Relaxed structures from a DFT study of these cases:
- a single Ru adatom on bare GaN(10-10)
- a 2-atom Ru cluster on bare GaN(10-10)
- a 3-atom Ru cluster on bare GaN(10-10)
- a 4-atom Ru cluster on bare GaN(10-10)
- a 5-atom Ru cluster on bare GaN(10-10)
- a 6-atom Ru cluster on bare GaN(10-10)

They can include metastable forms and reference structures, such as a clean host or a free molecule. Learned potentials proposed many of the starting structures, and made any amorphous part.

A slab (Ga48N48Ru, net moment 2 μB), relaxed in r2SCAN+rVV10 with the first 48 atoms held:
97
Lattice="10.8451 0 0 -4.9375 9.0948 0 0 0 27.6" pbc="T T F"
N 8.517 0.959 2
N 0.464 2.475 2
N 3.256 3.991 2
N 6.048 5.507 2
N -2.005 7.022 2
N 0.787 8.538 2
Ga 1.319 0.9 2.248
Ga 4.111 2.416 2.248
Ga 6.903 3.932 2.248
Ga -1.15 5.448 2.248
Ga 1.642 6.964 2.248
Ga 4.434 8.479 2.248
Ga 6.825 0.746 2.797
Ga -1.228 2.262 2.797
Ga 1.564 3.778 2.797
Ga 4.356 5.293 2.797
Ga -3.697 6.809 2.797
Ga -0.904 8.325 2.797
N 3.105 0.939 2.882
N 5.898 2.455 2.882
N -2.156 3.97 2.882
N 0.637 5.486 2.882
N 3.429 7.002 2.882
N -4.624 8.518 2.882
N 7.118 0.207 4.729
N -0.935 1.723 4.729
N 1.857 3.238 4.729
N 4.649 4.754 4.729
N -3.404 6.27 4.729
N -0.612 7.786 4.729
Ga -0.011 0.02 4.779
Ga 2.781 1.536 4.779
Ga 5.573 3.052 4.779
Ga -2.48 4.567 4.779
Ga 0.312 6.083 4.779
Ga 3.105 7.599 4.779
N 1.699 0.199 5.649
Ga 8.215 1.514 5.622
N 4.491 1.715 5.649
Ga 0.162 3.03 5.622
N 7.284 3.231 5.649
Ga 2.955 4.546 5.622
N -0.77 4.747 5.649
Ga 5.747 6.062 5.622
N 2.023 6.263 5.649
Ga -2.306 7.578 5.622
N 4.815 7.778 5.649
Ga 0.486 9.093 5.622
Ga 1.392 0.762 7.504
N 8.52 0.958 7.486
Ga 4.183 2.283 7.496
N 0.471 2.48 7.479
Ga 6.979 3.795 7.504
N 3.256 3.991 7.471
Ga -1.071 5.301 7.513
N 6.04 5.504 7.479
Ga 1.722 6.816 7.509
N -2.006 7.019 7.486
Ga 4.515 8.333 7.513
N 0.789 8.535 7.48
Ga 6.816 0.759 8.352
N 3.109 0.956 8.401
Ga -1.236 2.294 8.351
N 5.88 2.461 8.4
Ga 1.559 3.832 8.375
N 8.669 3.992 8.408
Ga 4.315 5.327 8.375
N 0.616 5.524 8.403
Ga 7.126 6.834 8.351
N 3.407 7.04 8.404
Ga -0.91 8.34 8.352
N -4.632 8.546 8.408
N 1.859 3.223 10.209
N 4.661 4.745 10.209
N 7.121 0.171 10.268
Ga 2.724 1.516 10.261
N 9.921 1.693 10.255
Ga 5.621 3.088 10.26
Ga -2.454 4.537 10.343
N -3.384 6.244 10.255
N -0.583 7.764 10.268
Ga 5.908 9.077 10.343
Ga 0.384 6.023 10.357
Ga 3.114 7.505 10.357
Ga 5.362 0.113 10.928
Ga 8.142 1.651 10.88
Ga 0.099 3.175 10.875
Ga 5.661 6.194 10.875
Ga -2.379 7.714 10.881
N 1.708 0.201 11.142
N 7.276 3.224 11.141
N -0.768 4.746 11.137
N 4.813 7.776 11.136
N 4.469 1.755 11.166
N 2.058 6.194 11.153
Ga 2.955 4.546 11.266
Ru 3.917 2.778 12.772

A slab (Ga48N48Ru, net moment 2 μB), relaxed in r2SCAN+rVV10 with the first 48 atoms held:
97
Lattice="10.8451 0 0 -4.9375 9.0948 0 0 0 27.6" pbc="T T F"
N 8.517 0.959 2
N 0.464 2.475 2
N 3.256 3.991 2
N 6.048 5.507 2
N -2.005 7.022 2
N 0.787 8.538 2
Ga 1.319 0.9 2.248
Ga 4.111 2.416 2.248
Ga 6.903 3.932 2.248
Ga -1.15 5.448 2.248
Ga 1.642 6.964 2.248
Ga 4.434 8.479 2.248
Ga 6.825 0.746 2.797
Ga -1.228 2.262 2.797
Ga 1.564 3.778 2.797
Ga 4.356 5.293 2.797
Ga -3.697 6.809 2.797
Ga -0.904 8.325 2.797
N 3.105 0.939 2.882
N 5.898 2.455 2.882
N -2.156 3.97 2.882
N 0.637 5.486 2.882
N 3.429 7.002 2.882
N -4.624 8.518 2.882
N 7.118 0.207 4.729
N -0.935 1.723 4.729
N 1.857 3.238 4.729
N 4.649 4.754 4.729
N -3.404 6.27 4.729
N -0.612 7.786 4.729
Ga -0.011 0.02 4.779
Ga 2.781 1.536 4.779
Ga 5.573 3.052 4.779
Ga -2.48 4.567 4.779
Ga 0.312 6.083 4.779
Ga 3.105 7.599 4.779
N 1.699 0.199 5.649
Ga 8.215 1.514 5.622
N 4.491 1.715 5.649
Ga 0.162 3.03 5.622
N 7.284 3.231 5.649
Ga 2.955 4.546 5.622
N -0.77 4.747 5.649
Ga 5.747 6.062 5.622
N 2.023 6.263 5.649
Ga -2.306 7.578 5.622
N 4.815 7.778 5.649
Ga 0.486 9.093 5.622
Ga 1.392 0.761 7.507
N 8.524 0.957 7.483
Ga 4.188 2.275 7.505
N 0.469 2.482 7.484
Ga 6.98 3.795 7.508
N 3.257 3.989 7.474
Ga -1.072 5.3 7.506
N 6.039 5.506 7.484
Ga 1.72 6.823 7.501
N -2.007 7.016 7.482
Ga 4.515 8.333 7.507
N 0.788 8.537 7.481
Ga 6.81 0.784 8.343
Ga -0.927 8.359 8.343
N 3.089 0.964 8.393
Ga -1.237 2.296 8.356
N 5.885 2.481 8.393
Ga 1.569 3.81 8.376
N -2.169 3.997 8.407
Ga 4.327 5.307 8.378
N 0.629 5.513 8.4
Ga 7.126 6.837 8.354
N 3.409 7.023 8.403
N 6.205 8.544 8.407
N 7.137 0.188 10.24
N 1.884 3.223 10.237
N 4.649 4.721 10.239
N -0.605 7.759 10.24
Ga 2.79 1.505 10.32
N -0.914 1.703 10.261
Ga 5.593 3.026 10.32
Ga 8.38 4.535 10.341
Ga 0.294 6.035 10.289
N 7.448 6.242 10.258
Ga 3.15 7.587 10.296
Ga -4.93 9.084 10.34
Ga 5.347 0.141 10.868
Ga 8.142 1.666 10.88
Ga 0.114 3.176 10.897
Ga 5.654 6.183 10.89
Ga -2.391 7.722 10.879
N 1.698 0.203 11.137
N 4.489 1.716 11.112
N 7.278 3.234 11.136
N -0.769 4.745 11.143
N 1.995 6.31 11.103
N 4.815 7.774 11.14
Ga 2.969 4.52 11.188
Ru 2.185 5.886 12.988

A slab (Ga48N48Ru, net moment 4 μB), relaxed in r2SCAN+rVV10 with the first 48 atoms held:
97
Lattice="10.8451 0 0 -4.9375 9.0948 0 0 0 27.6" pbc="T T F"
N 8.517 0.959 2
N 0.464 2.475 2
N 3.256 3.991 2
N 6.048 5.507 2
N -2.005 7.022 2
N 0.787 8.538 2
Ga 1.319 0.9 2.248
Ga 4.111 2.416 2.248
Ga 6.903 3.932 2.248
Ga -1.15 5.448 2.248
Ga 1.642 6.964 2.248
Ga 4.434 8.479 2.248
Ga 6.825 0.746 2.797
Ga -1.228 2.262 2.797
Ga 1.564 3.778 2.797
Ga 4.356 5.293 2.797
Ga -3.697 6.809 2.797
Ga -0.904 8.325 2.797
N 3.105 0.939 2.882
N 5.898 2.455 2.882
N -2.156 3.97 2.882
N 0.637 5.486 2.882
N 3.429 7.002 2.882
N -4.624 8.518 2.882
N 7.118 0.207 4.729
N -0.935 1.723 4.729
N 1.857 3.238 4.729
N 4.649 4.754 4.729
N -3.404 6.27 4.729
N -0.612 7.786 4.729
Ga -0.011 0.02 4.779
Ga 2.781 1.536 4.779
Ga 5.573 3.052 4.779
Ga -2.48 4.567 4.779
Ga 0.312 6.083 4.779
Ga 3.105 7.599 4.779
N 1.699 0.199 5.649
Ga 8.215 1.514 5.622
N 4.491 1.715 5.649
Ga 0.162 3.03 5.622
N 7.284 3.231 5.649
Ga 2.955 4.546 5.622
N -0.77 4.747 5.649
Ga 5.747 6.062 5.622
N 2.023 6.263 5.649
Ga -2.306 7.578 5.622
N 4.815 7.778 5.649
Ga 0.486 9.093 5.622
Ga 1.412 0.757 7.511
N 8.507 0.942 7.478
Ga 4.192 2.276 7.526
N 0.484 2.474 7.478
Ga 6.952 3.791 7.474
N 3.266 4.002 7.502
Ga -1.058 5.33 7.474
N 6.042 5.51 7.473
Ga 1.715 6.819 7.526
N -2.004 7.029 7.473
Ga 4.504 8.323 7.511
N 0.772 8.536 7.501
Ga -1.216 2.241 8.323
N -2.141 3.943 8.273
Ga -3.731 6.873 8.34
Ga 6.805 0.77 8.369
N 3.094 0.974 8.421
N 5.9 2.493 8.435
Ga 1.555 3.808 8.369
Ga 4.36 5.341 8.405
N 0.603 5.505 8.435
N 3.405 7.03 8.421
Ga -0.946 8.349 8.405
N -4.652 8.568 8.394
Ga -2.459 4.529 10.038
N -3.379 6.224 10.119
N 7.14 0.204 10.288
N -0.928 1.709 10.254
N 1.845 3.22 10.287
N 4.673 4.757 10.296
N -0.627 7.768 10.296
Ga 2.788 1.476 10.367
Ga 5.575 3.056 10.361
Ga 0.308 6.085 10.361
Ga 3.152 7.56 10.367
Ga -4.913 9.049 10.352
Ga 5.336 0.14 10.903
Ga 8.141 1.684 10.905
Ga 0.061 3.187 10.905
Ga 2.886 4.697 10.903
N 1.71 0.159 11.134
N 4.499 1.73 11.148
Ga 5.78 6.15 11.146
N 2.006 6.263 11.148
Ga -2.396 7.6 11.145
N 4.842 7.747 11.135
N 7.329 3.335 11.166
N -0.882 4.766 11.167
Ru -2.852 5.258 12.448

A slab (Ga48N48Ru, net moment 2 μB), relaxed in r2SCAN+rVV10 with the first 48 atoms held:
97
Lattice="10.8451 0 0 -4.9375 9.0948 0 0 0 27.6" pbc="T T F"
N 8.517 0.959 2
N 0.464 2.475 2
N 3.256 3.991 2
N 6.048 5.507 2
N -2.005 7.022 2
N 0.787 8.538 2
Ga 1.319 0.9 2.248
Ga 4.111 2.416 2.248
Ga 6.903 3.932 2.248
Ga -1.15 5.448 2.248
Ga 1.642 6.964 2.248
Ga 4.434 8.479 2.248
Ga 6.825 0.746 2.797
Ga -1.228 2.262 2.797
Ga 1.564 3.778 2.797
Ga 4.356 5.293 2.797
Ga -3.697 6.809 2.797
Ga -0.904 8.325 2.797
N 3.105 0.939 2.882
N 5.898 2.455 2.882
N -2.156 3.97 2.882
N 0.637 5.486 2.882
N 3.429 7.002 2.882
N -4.624 8.518 2.882
N 7.118 0.207 4.729
N -0.935 1.723 4.729
N 1.857 3.238 4.729
N 4.649 4.754 4.729
N -3.404 6.27 4.729
N -0.612 7.786 4.729
Ga -0.011 0.02 4.779
Ga 2.781 1.536 4.779
Ga 5.573 3.052 4.779
Ga -2.48 4.567 4.779
Ga 0.312 6.083 4.779
Ga 3.105 7.599 4.779
N 1.699 0.199 5.649
Ga 8.215 1.514 5.622
N 4.491 1.715 5.649
Ga 0.162 3.03 5.622
N 7.284 3.231 5.649
Ga 2.955 4.546 5.622
N -0.77 4.747 5.649
Ga 5.747 6.062 5.622
N 2.023 6.263 5.649
Ga -2.306 7.578 5.622
N 4.815 7.778 5.649
Ga 0.486 9.093 5.622
Ga 1.413 0.768 7.488
N 8.508 0.951 7.479
Ga 4.184 2.27 7.523
N 0.476 2.478 7.479
Ga 6.97 3.789 7.506
N 3.268 3.999 7.498
Ga -1.067 5.314 7.506
N 6.039 5.5 7.465
Ga 1.725 6.822 7.523
N -1.994 7.027 7.465
Ga 4.494 8.329 7.488
N 0.774 8.533 7.498
Ga -1.253 2.308 8.314
Ga -3.701 6.818 8.337
N -4.633 8.534 8.332
Ga 6.797 0.775 8.36
N 3.078 0.958 8.437
N 5.877 2.482 8.418
Ga 1.556 3.817 8.36
N -2.167 3.992 8.37
Ga 4.366 5.33 8.399
N 0.625 5.518 8.418
N 3.428 7.035 8.437
Ga -0.941 8.337 8.399
Ga -0.015 0.026 10.137
N -3.373 6.212 10.126
N -0.932 1.716 10.2
N 7.132 0.169 10.264
N 1.882 3.206 10.264
Ga -2.459 4.53 10.292
N 4.689 4.761 10.305
N -0.639 7.756 10.305
Ga 2.799 1.49 10.364
Ga 5.583 3.028 10.358
Ga 0.328 6.063 10.358
Ga 3.134 7.559 10.365
Ga 5.338 0.125 10.902
Ga 8.136 1.657 10.869
Ga 0.087 3.175 10.869
Ga 2.896 4.686 10.902
N 1.627 0.178 11.119
N 7.292 3.232 11.124
N -0.774 4.741 11.124
Ga 5.811 6.146 11.095
Ga -2.409 7.568 11.096
N 4.871 7.828 11.12
N 4.488 1.706 11.158
N 2.032 6.26 11.158
Ru -4.388 8.092 12.574

A slab (Ga48N48Ru, net moment 2 μB), relaxed in PBEsol with the first 48 atoms held:
97
Lattice="10.8451 0 0 -4.9375 9.0948 0 0 0 27.6" pbc="T T F"
N 8.517 0.959 2
N 0.464 2.475 2
N 3.256 3.991 2
N 6.048 5.507 2
N -2.005 7.022 2
N 0.787 8.538 2
Ga 1.319 0.9 2.248
Ga 4.111 2.416 2.248
Ga 6.903 3.932 2.248
Ga -1.15 5.448 2.248
Ga 1.642 6.964 2.248
Ga 4.434 8.479 2.248
Ga 6.825 0.746 2.797
Ga -1.228 2.262 2.797
Ga 1.564 3.778 2.797
Ga 4.356 5.293 2.797
Ga -3.697 6.809 2.797
Ga -0.904 8.325 2.797
N 3.105 0.939 2.882
N 5.898 2.455 2.882
N -2.156 3.97 2.882
N 0.637 5.486 2.882
N 3.429 7.002 2.882
N -4.624 8.518 2.882
N 7.118 0.207 4.729
N -0.935 1.723 4.729
N 1.857 3.238 4.729
N 4.649 4.754 4.729
N -3.404 6.27 4.729
N -0.612 7.786 4.729
Ga -0.011 0.02 4.779
Ga 2.781 1.536 4.779
Ga 5.573 3.052 4.779
Ga -2.48 4.567 4.779
Ga 0.312 6.083 4.779
Ga 3.105 7.599 4.779
N 1.699 0.199 5.649
Ga 8.215 1.514 5.622
N 4.491 1.715 5.649
Ga 0.162 3.03 5.622
N 7.284 3.231 5.649
Ga 2.955 4.546 5.622
N -0.77 4.747 5.649
Ga 5.747 6.062 5.622
N 2.023 6.263 5.649
Ga -2.306 7.578 5.622
N 4.815 7.778 5.649
Ga 0.486 9.093 5.622
Ga 1.412 0.769 7.492
N 8.507 0.951 7.482
Ga 4.184 2.271 7.526
N 0.476 2.478 7.482
Ga 6.969 3.79 7.509
N 3.268 4 7.501
Ga -1.067 5.315 7.509
N 6.039 5.502 7.467
Ga 1.724 6.823 7.526
N -1.996 7.028 7.467
Ga 4.493 8.329 7.492
N 0.772 8.533 7.501
Ga -1.254 2.31 8.318
Ga -3.7 6.814 8.35
N -4.632 8.533 8.348
Ga 6.796 0.774 8.369
N 3.077 0.957 8.445
N 5.877 2.483 8.426
Ga 1.556 3.817 8.368
N -2.168 3.993 8.375
Ga 4.369 5.329 8.411
N 0.624 5.519 8.426
N 3.428 7.035 8.445
Ga -0.941 8.334 8.411
Ga -0.024 0.044 10.143
N -3.369 6.206 10.136
N -0.937 1.726 10.207
N 7.126 0.168 10.275
N 1.884 3.21 10.274
Ga -2.457 4.525 10.301
N 4.694 4.763 10.316
N -0.643 7.753 10.316
Ga 2.804 1.497 10.367
Ga 5.582 3.027 10.368
Ga 0.328 6.063 10.368
Ga 3.124 7.558 10.367
Ga 5.33 0.127 10.909
Ga 8.13 1.659 10.88
Ga 0.088 3.18 10.88
Ga 2.898 4.694 10.909
N 1.633 0.19 11.141
N 7.288 3.236 11.144
N -0.776 4.746 11.144
Ga 5.821 6.141 11.123
Ga -2.412 7.558 11.124
N 4.859 7.829 11.142
N 4.485 1.711 11.182
N 2.03 6.266 11.182
Ru -4.429 8.162 12.469

A slab (Ga48N48Ru, net moment 2 μB), relaxed in rev-vdW-DF2 with the first 48 atoms held:
97
Lattice="10.8451 0 0 -4.9375 9.0948 0 0 0 27.6" pbc="T T F"
N 8.517 0.959 2
N 0.464 2.475 2
N 3.256 3.991 2
N 6.048 5.507 2
N -2.005 7.022 2
N 0.787 8.538 2
Ga 1.319 0.9 2.248
Ga 4.111 2.416 2.248
Ga 6.903 3.932 2.248
Ga -1.15 5.448 2.248
Ga 1.642 6.964 2.248
Ga 4.434 8.479 2.248
Ga 6.825 0.746 2.797
Ga -1.228 2.262 2.797
Ga 1.564 3.778 2.797
Ga 4.356 5.293 2.797
Ga -3.697 6.809 2.797
Ga -0.904 8.325 2.797
N 3.105 0.939 2.882
N 5.898 2.455 2.882
N -2.156 3.97 2.882
N 0.637 5.486 2.882
N 3.429 7.002 2.882
N -4.624 8.518 2.882
N 7.118 0.207 4.729
N -0.935 1.723 4.729
N 1.857 3.238 4.729
N 4.649 4.754 4.729
N -3.404 6.27 4.729
N -0.612 7.786 4.729
Ga -0.011 0.02 4.779
Ga 2.781 1.536 4.779
Ga 5.573 3.052 4.779
Ga -2.48 4.567 4.779
Ga 0.312 6.083 4.779
Ga 3.105 7.599 4.779
N 1.699 0.199 5.649
Ga 8.215 1.514 5.622
N 4.491 1.715 5.649
Ga 0.162 3.03 5.622
N 7.284 3.231 5.649
Ga 2.955 4.546 5.622
N -0.77 4.747 5.649
Ga 5.747 6.062 5.622
N 2.023 6.263 5.649
Ga -2.306 7.578 5.622
N 4.815 7.778 5.649
Ga 0.486 9.093 5.622
Ga 1.415 0.766 7.509
N 8.507 0.952 7.496
Ga 4.186 2.268 7.546
N 0.476 2.479 7.496
Ga 6.971 3.787 7.527
N 3.267 4.001 7.516
Ga -1.065 5.312 7.527
N 6.039 5.503 7.483
Ga 1.726 6.819 7.546
N -1.996 7.029 7.483
Ga 4.495 8.325 7.509
N 0.773 8.534 7.516
Ga 6.799 0.77 8.403
Ga -1.252 2.305 8.354
Ga 1.558 3.813 8.403
N -2.168 3.994 8.413
Ga 4.37 5.325 8.443
Ga -3.696 6.809 8.386
Ga -0.938 8.331 8.444
N -4.632 8.531 8.38
N 3.078 0.958 8.483
N 5.877 2.482 8.465
N 0.624 5.519 8.465
N 3.428 7.035 8.483
Ga -0.018 0.031 10.189
N -3.373 6.214 10.19
N 7.126 0.169 10.321
N -0.935 1.722 10.252
N 1.884 3.211 10.321
Ga 2.803 1.492 10.423
Ga 5.583 3.023 10.422
Ga -2.457 4.525 10.352
N 4.693 4.762 10.362
Ga 0.331 6.06 10.422
Ga 3.129 7.557 10.423
N -0.642 7.753 10.362
Ga 5.335 0.118 10.999
Ga 8.138 1.65 10.969
Ga 0.091 3.169 10.969
Ga 2.902 4.685 10.999
N 1.626 0.186 11.21
N 7.288 3.237 11.218
N -0.778 4.746 11.217
Ga 5.821 6.13 11.205
Ga -2.403 7.551 11.206
N 4.865 7.833 11.211
N 4.482 1.712 11.26
N 2.03 6.269 11.26
Ru -4.427 8.159 12.588

A slab (Ga48N48Ru2, net moment 2 μB), relaxed in r2SCAN+rVV10 with the first 48 atoms held:
98
Lattice="10.8451 0 0 -4.9375 9.0948 0 0 0 27.6" pbc="T T F"
N 8.517 0.959 2
N 0.464 2.475 2
N 3.256 3.991 2
N 6.048 5.507 2
N -2.005 7.022 2
N 0.787 8.538 2
Ga 1.319 0.9 2.248
Ga 4.111 2.416 2.248
Ga 6.903 3.932 2.248
Ga -1.15 5.448 2.248
Ga 1.642 6.964 2.248
Ga 4.434 8.479 2.248
Ga 6.825 0.746 2.797
Ga -1.228 2.262 2.797
Ga 1.564 3.778 2.797
Ga 4.356 5.293 2.797
Ga -3.697 6.809 2.797
Ga -0.904 8.325 2.797
N 3.105 0.939 2.882
N 5.898 2.455 2.882
N -2.156 3.97 2.882
N 0.637 5.486 2.882
N 3.429 7.002 2.882
N -4.624 8.518 2.882
N 7.118 0.207 4.729
N -0.935 1.723 4.729
N 1.857 3.238 4.729
N 4.649 4.754 4.729
N -3.404 6.27 4.729
N -0.612 7.786 4.729
Ga -0.011 0.02 4.779
Ga 2.781 1.536 4.779
Ga 5.573 3.052 4.779
Ga -2.48 4.567 4.779
Ga 0.312 6.083 4.779
Ga 3.105 7.599 4.779
N 1.699 0.199 5.649
Ga 8.215 1.514 5.622
N 4.491 1.715 5.649
Ga 0.162 3.03 5.622
N 7.284 3.231 5.649
Ga 2.955 4.546 5.622
N -0.77 4.747 5.649
Ga 5.747 6.062 5.622
N 2.023 6.263 5.649
Ga -2.306 7.578 5.622
N 4.815 7.778 5.649
Ga 0.486 9.093 5.622
Ga 1.403 0.757 7.511
N 8.514 0.952 7.481
Ga 4.188 2.273 7.514
N 0.471 2.474 7.481
Ga 6.969 3.8 7.488
N 3.266 3.997 7.491
Ga -1.076 5.321 7.488
N 6.046 5.508 7.462
Ga 1.721 6.821 7.514
N -2.005 7.025 7.462
Ga 4.509 8.33 7.511
N 0.777 8.533 7.491
Ga -1.224 2.256 8.349
Ga -3.733 6.877 8.348
Ga 6.814 0.757 8.357
N 3.092 0.973 8.415
N 5.907 2.478 8.417
Ga 1.561 3.793 8.357
N -2.151 3.962 8.369
Ga 4.363 5.343 8.388
N 0.611 5.491 8.418
N 3.407 7.032 8.416
Ga -0.95 8.347 8.388
N -4.655 8.574 8.393
N -3.409 6.278 10.108
Ga -2.506 4.616 10.156
N 4.659 4.733 10.246
N -0.6 7.766 10.246
N 7.154 0.188 10.275
N -0.913 1.683 10.274
Ga 5.523 3.024 10.288
N 1.854 3.198 10.275
Ga 0.363 6.111 10.288
Ga 2.789 1.437 10.369
Ga 3.185 7.54 10.369
Ga -4.879 8.989 10.364
Ga 5.346 0.124 10.88
Ga 8.174 1.615 10.942
Ga 0.101 3.12 10.942
Ga 2.892 4.68 10.88
N 1.738 0.118 11.152
N 4.504 1.711 11.154
N 7.295 3.27 11.17
N -0.809 4.759 11.169
Ga 5.805 6.075 11.217
N 2.019 6.251 11.153
Ga -2.349 7.535 11.217
N 4.863 7.703 11.152
Ru 7.12 4.488 12.731
Ru -1.734 5.568 12.731

A slab (Ga48N48Ru2, net moment 4 μB), relaxed in r2SCAN+rVV10 with the first 48 atoms held:
98
Lattice="10.8451 0 0 -4.9375 9.0948 0 0 0 27.6" pbc="T T F"
N 8.517 0.959 2
N 0.464 2.475 2
N 3.256 3.991 2
N 6.048 5.507 2
N -2.005 7.022 2
N 0.787 8.538 2
Ga 1.319 0.9 2.248
Ga 4.111 2.416 2.248
Ga 6.903 3.932 2.248
Ga -1.15 5.448 2.248
Ga 1.642 6.964 2.248
Ga 4.434 8.479 2.248
Ga 6.825 0.746 2.797
Ga -1.228 2.262 2.797
Ga 1.564 3.778 2.797
Ga 4.356 5.293 2.797
Ga -3.697 6.809 2.797
Ga -0.904 8.325 2.797
N 3.105 0.939 2.882
N 5.898 2.455 2.882
N -2.156 3.97 2.882
N 0.637 5.486 2.882
N 3.429 7.002 2.882
N -4.624 8.518 2.882
N 7.118 0.207 4.729
N -0.935 1.723 4.729
N 1.857 3.238 4.729
N 4.649 4.754 4.729
N -3.404 6.27 4.729
N -0.612 7.786 4.729
Ga -0.011 0.02 4.779
Ga 2.781 1.536 4.779
Ga 5.573 3.052 4.779
Ga -2.48 4.567 4.779
Ga 0.312 6.083 4.779
Ga 3.105 7.599 4.779
N 1.699 0.199 5.649
Ga 8.215 1.514 5.622
N 4.491 1.715 5.649
Ga 0.162 3.03 5.622
N 7.284 3.231 5.649
Ga 2.955 4.546 5.622
N -0.77 4.747 5.649
Ga 5.747 6.062 5.622
N 2.023 6.263 5.649
Ga -2.306 7.578 5.622
N 4.815 7.778 5.649
Ga 0.486 9.093 5.622
Ga 1.402 0.768 7.505
N 8.508 0.953 7.465
Ga 4.195 2.275 7.526
N 0.474 2.478 7.465
Ga 6.959 3.782 7.485
N 3.245 3.986 7.495
Ga -1.055 5.319 7.485
N 6.04 5.501 7.479
Ga 1.715 6.817 7.526
N -1.995 7.027 7.479
Ga 4.499 8.337 7.505
N 0.797 8.545 7.496
Ga -1.235 2.275 8.341
N -2.164 3.986 8.316
Ga -3.721 6.853 8.318
Ga 6.834 0.783 8.396
N 3.094 0.967 8.421
N 5.898 2.49 8.444
Ga 1.528 3.79 8.395
Ga 4.33 5.32 8.359
N 0.606 5.505 8.444
N 3.411 7.027 8.421
Ga -0.912 8.361 8.359
N -4.637 8.541 8.373
N -0.921 1.698 10.134
Ga 8.379 4.538 10.124
N -3.392 6.247 10.207
Ga -0.005 0.01 10.28
N 7.138 0.201 10.284
N 1.853 3.218 10.283
N 4.671 4.723 10.267
N -0.597 7.75 10.268
Ga 2.8 1.519 10.357
Ga 5.615 3.017 10.378
Ga 0.32 6.03 10.378
Ga 3.108 7.575 10.358
Ga 5.354 0.136 10.898
Ga 2.877 4.679 10.898
Ga 5.671 6.216 10.86
Ga -2.394 7.725 10.859
N 1.683 0.2 11.128
Ga 8.245 1.541 11.149
Ga 0.127 3.017 11.145
N 7.357 3.274 11.144
N -0.845 4.707 11.142
N 4.823 7.792 11.129
N 4.502 1.716 11.161
N 2.016 6.254 11.162
Ru -2.045 3.791 12.699
Ru -1.002 1.853 13.054

A slab (Ga48N48Ru2, net moment 2 μB), relaxed in PBEsol with the first 48 atoms held:
98
Lattice="10.8451 0 0 -4.9375 9.0948 0 0 0 27.6" pbc="T T F"
N 8.517 0.959 2
N 0.464 2.475 2
N 3.256 3.991 2
N 6.048 5.507 2
N -2.005 7.022 2
N 0.787 8.538 2
Ga 1.319 0.9 2.248
Ga 4.111 2.416 2.248
Ga 6.903 3.932 2.248
Ga -1.15 5.448 2.248
Ga 1.642 6.964 2.248
Ga 4.434 8.479 2.248
Ga 6.825 0.746 2.797
Ga -1.228 2.262 2.797
Ga 1.564 3.778 2.797
Ga 4.356 5.293 2.797
Ga -3.697 6.809 2.797
Ga -0.904 8.325 2.797
N 3.105 0.939 2.882
N 5.898 2.455 2.882
N -2.156 3.97 2.882
N 0.637 5.486 2.882
N 3.429 7.002 2.882
N -4.624 8.518 2.882
N 7.118 0.207 4.729
N -0.935 1.723 4.729
N 1.857 3.238 4.729
N 4.649 4.754 4.729
N -3.404 6.27 4.729
N -0.612 7.786 4.729
Ga -0.011 0.02 4.779
Ga 2.781 1.536 4.779
Ga 5.573 3.052 4.779
Ga -2.48 4.567 4.779
Ga 0.312 6.083 4.779
Ga 3.105 7.599 4.779
N 1.699 0.199 5.649
Ga 8.215 1.514 5.622
N 4.491 1.715 5.649
Ga 0.162 3.03 5.622
N 7.284 3.231 5.649
Ga 2.955 4.546 5.622
N -0.77 4.747 5.649
Ga 5.747 6.062 5.622
N 2.023 6.263 5.649
Ga -2.306 7.578 5.622
N 4.815 7.778 5.649
Ga 0.486 9.093 5.622
Ga 1.403 0.759 7.513
N 8.513 0.954 7.485
Ga 4.189 2.274 7.519
N 0.47 2.475 7.485
Ga 6.97 3.8 7.492
N 3.266 3.998 7.494
Ga -1.076 5.32 7.492
N 6.046 5.508 7.465
Ga 1.719 6.821 7.519
N -2.005 7.025 7.465
Ga 4.507 8.331 7.514
N 0.776 8.534 7.494
Ga -3.735 6.88 8.35
Ga 6.816 0.756 8.368
N 3.092 0.975 8.424
Ga -1.223 2.253 8.362
N 5.909 2.479 8.427
Ga 1.561 3.791 8.368
N -2.151 3.961 8.378
Ga 4.363 5.344 8.395
N 0.61 5.49 8.427
N 3.405 7.034 8.424
Ga -0.95 8.347 8.395
N -4.657 8.578 8.4
N -3.41 6.28 10.11
Ga -2.507 4.618 10.167
N 7.156 0.185 10.286
N -0.911 1.678 10.287
Ga 5.522 3.022 10.301
N 1.854 3.194 10.286
N 4.661 4.732 10.254
Ga 0.365 6.11 10.301
N -0.6 7.764 10.255
Ga 2.789 1.433 10.379
Ga 3.188 7.537 10.38
Ga -4.877 8.985 10.375
Ga 5.345 0.126 10.885
Ga 2.89 4.681 10.884
Ga 8.177 1.611 10.971
Ga 0.102 3.115 10.971
N 1.738 0.117 11.175
N 4.502 1.712 11.175
N 7.295 3.276 11.202
N -0.814 4.762 11.201
Ga 5.808 6.071 11.223
N 2.019 6.253 11.175
Ga -2.348 7.53 11.223
N 4.864 7.702 11.175
Ru 7.123 4.49 12.723
Ru -1.738 5.567 12.723
